Relaxed surfaces of NbRu3SnSb3 (R3)

Miller indices refer to the conventional cell with roughly a = 7.4 Å, c = 9.0 Å. A slab's termination, or an adsorbate's site, needn't be the most stable one. Unless it was free, the lattice is the bulk crystal's, which may come from another functional.

A (10-11) slab (3 Nb, 9 Ru, 9 Sb and 3 Sn atoms), relaxed in r2SCAN+rVV10 with the first 8 atoms held:
24
Lattice="5.2487 0 0 0.0305 5.2486 0 0 0 29.1325" pbc="T T F"
Ru 4.652 1.949 12.639
Sb 3.527 4.366 12.716
Sb 1.846 1.742 13.664
Nb 0.753 4.522 13.826
Ru 3.334 3.327 15.153
Sn 4.394 0.86 15.422
Sb 0.923 3.398 16.293
Ru 1.933 0.585 16.494
Sb 3.595 4.487 7.403
Ru 4.54 1.922 7.851
Sb 1.919 1.873 8.222
Nb 0.882 4.561 8.586
Ru 3.37 3.498 9.972
Sn 4.325 0.871 10.214
Sb 0.904 3.391 11.016
Ru 1.85 0.614 11.237
Ru 4.708 1.906 17.888
Sb 3.621 4.408 17.953
Sb 1.905 1.831 18.863
Nb 0.85 4.502 19.162
Ru 3.478 3.296 20.296
Sn 4.331 0.784 20.957
Ru 1.739 0.483 21.123
Sb 0.933 3.2 21.739

A (10-11) slab (6 Nb, 18 Ru, 18 Sb and 6 Sn atoms), relaxed in r2SCAN+rVV10 with the first 20 atoms held:
48
Lattice="7.4012 0 0 0 7.4444 0 0 0 30.5256" pbc="T T F"
Sb 5.503 0.672 12.438
Sb 1.802 4.394 12.438
Ru 2.796 1.939 12.639
Ru 6.497 5.661 12.639
Ru 5.503 2.771 14.032
Ru 1.802 6.493 14.032
Sb 0.61 1.865 14.109
Sb 4.311 5.587 14.109
Sb 3.634 1.185 15.057
Sb 7.335 4.907 15.057
Nb 6.377 0 15.219
Nb 2.676 3.722 15.219
Ru 0.009 2.734 16.546
Ru 3.709 6.456 16.546
Sn 1.213 0 16.815
Sn 4.913 3.722 16.815
Sb 5.459 0.672 17.686
Sb 1.759 4.394 17.686
Ru 2.753 1.939 17.887
Ru 6.453 5.661 17.887
Sb 7.214 0.212 7.787
Ru 6.306 5.215 8.061
Sb 3.775 4.926 8.623
Sb 3.223 0.581 8.907
Sb 0.024 3.078 8.961
Ru 1.468 6.138 9.219
Ru 5.514 1.295 9.861
Nb 6.164 6.311 10.08
Nb 2.525 2.987 10.208
Ru 3.72 6.165 11.264
Sn 1.218 0.054 11.443
Sn 5.027 3.644 11.453
Ru 0.128 2.625 11.59
Ru 1.824 6.477 19.213
Sb 0.505 1.854 19.263
Ru 5.288 2.812 19.347
Sb 4.374 5.492 19.423
Sb 3.541 0.983 20.241
Sb 7.353 5.098 20.398
Nb 6.165 0.087 20.55
Nb 2.66 3.663 20.625
Ru 0.153 2.875 21.566
Ru 3.309 6.134 21.718
Sn 1.005 0.095 22.2
Sn 5.076 3.462 22.281
Ru 2.775 1.988 22.539
Sb 4.88 0.321 23.16
Sb 1.746 4.337 23.261

A (11-20) slab (3 Nb, 9 Ru, 9 Sb and 3 Sn atoms), relaxed in r2SCAN+rVV10 with the first 8 atoms held:
24
Lattice="5.2487 0 0 -0.0611 7.4009 0 0 0 25.4337" pbc="T T F"
Sb 4.326 7.371 11.112
Sb 3.403 4.339 11.792
Ru 1.914 6.513 11.866
Ru 3.346 1.83 12.698
Ru 0.596 3.758 12.661
Sn 0.886 1.263 13.649
Nb 4.496 6.414 13.649
Sb 1.722 5.517 14.322
Sb 4.126 4.147 7.107
Sb 3.238 0.508 7.846
Ru 2.132 2.877 8.437
Ru 0.456 0.481 9.017
Ru 3.491 5.573 9.279
Nb 4.449 2.781 9.492
Sn 0.916 5.178 9.586
Sb 1.656 1.958 10.775
Sb 4.352 3.52 14.757
Ru 1.862 2.854 15.554
Sb 3.412 0.533 15.834
Ru 0.776 0.006 16.202
Ru 3.372 5.284 16.342
Nb 4.18 2.857 17.321
Sn 0.849 5.034 17.424
Sb 1.491 1.885 18.042

A (11-23) slab (5 Nb, 15 Ru, 15 Sb and 5 Sn atoms), relaxed in r2SCAN+rVV10 with the first 8 atoms held:
40
Lattice="5.2487 0 0 -0.0305 11.7637 0 0 0 24.8973" pbc="T T F"
Sb 1.753 10.533 12.073
Ru 1.976 1.413 12.246
Ru 0.627 4.489 12.223
Sb 3.433 5.497 12.501
Sn 0.886 7.464 12.508
Ru 3.346 8.545 12.746
Nb 4.527 11.453 12.714
Sb 4.387 2.399 12.824
Sb 1.973 1.154 7.091
Sb 3.04 8.171 7.592
Sn 0.552 10.02 7.709
Sb 4.526 4.582 7.809
Nb 4.588 1.817 8.025
Ru 2.008 3.65 7.973
Ru 0.285 7.015 8.083
Ru 3.155 10.837 8.321
Sb 1.911 5.74 9.714
Ru 0.544 11.576 9.944
Ru 1.848 8.555 10.019
Sb 3.406 0.837 10.202
Sn 0.937 2.754 10.18
Nb 4.545 6.735 10.182
Ru 3.615 3.809 10.356
Sb 4.317 9.457 10.427
Sb 1.718 3.503 14.435
Ru 1.852 6.055 14.511
Ru 0.548 9.364 14.521
Sb 3.322 10.26 14.839
Sn 0.85 0.449 14.918
Ru 3.318 1.63 15.072
Sb 4.444 7.188 15.088
Nb 4.418 4.353 15.203
Ru 0.439 2.504 16.551
Ru 1.786 10.491 16.85
Ru 3.453 5.853 17.049
Nb 4.972 9.226 17.043
Sn 0.877 5.321 17.369
Sb 3.116 3.06 17.517
Sb 4.992 0.193 17.825
Sb 2.3 8.159 18

A (21-31) slab (5 Nb, 15 Ru, 15 Sb and 5 Sn atoms), relaxed in r2SCAN+rVV10 with the first 16 atoms held:
40
Lattice="5.2487 0 0 0.0916 11.7088 0 0 0 26.9295" pbc="T T F"
Nb 0.753 6.082 11.38
Ru 4.652 3.249 11.472
Sb 0.954 10.874 11.737
Sn 4.424 8.215 12.095
Sb 1.846 3.523 12.481
Sb 3.496 0.753 12.81
Ru 3.334 5.608 13.102
Ru 1.963 8.45 13.177
Nb 0.722 1.39 13.733
Ru 4.714 10.266 13.825
Sb 0.923 6.182 14.09
Sn 4.394 3.523 14.448
Sb 1.907 10.54 14.834
Sb 3.557 7.77 15.163
Ru 3.304 0.916 15.455
Ru 1.933 3.758 15.53
Sn 4.332 5.874 7.683
Sb 3.619 10.148 8.062
Ru 3.342 3.586 8.83
Ru 1.603 6.046 9.004
Sb 0.751 3.511 9.137
Nb 0.902 10.876 9.078
Ru 4.544 8.004 9.367
Sn 4.118 1.136 9.5
Sb 1.885 8.407 9.992
Sb 3.561 5.484 10.535
Ru 1.835 1.431 10.849
Ru 3.428 10.428 10.798
Ru 5.057 5.782 16.397
Sb 0.685 1.464 16.52
Nb 0.878 8.228 16.507
Sn 4.458 10.545 17.06
Ru 3.691 3.062 17.424
Sb 2.517 5.488 17.467
Ru 1.882 10.779 17.456
Ru 3.393 7.961 17.629
Nb 0.493 3.749 18.211
Sb 2.277 1.435 18.96
Sb 5.153 6.723 19.046
Sb 1.79 8.977 19.382
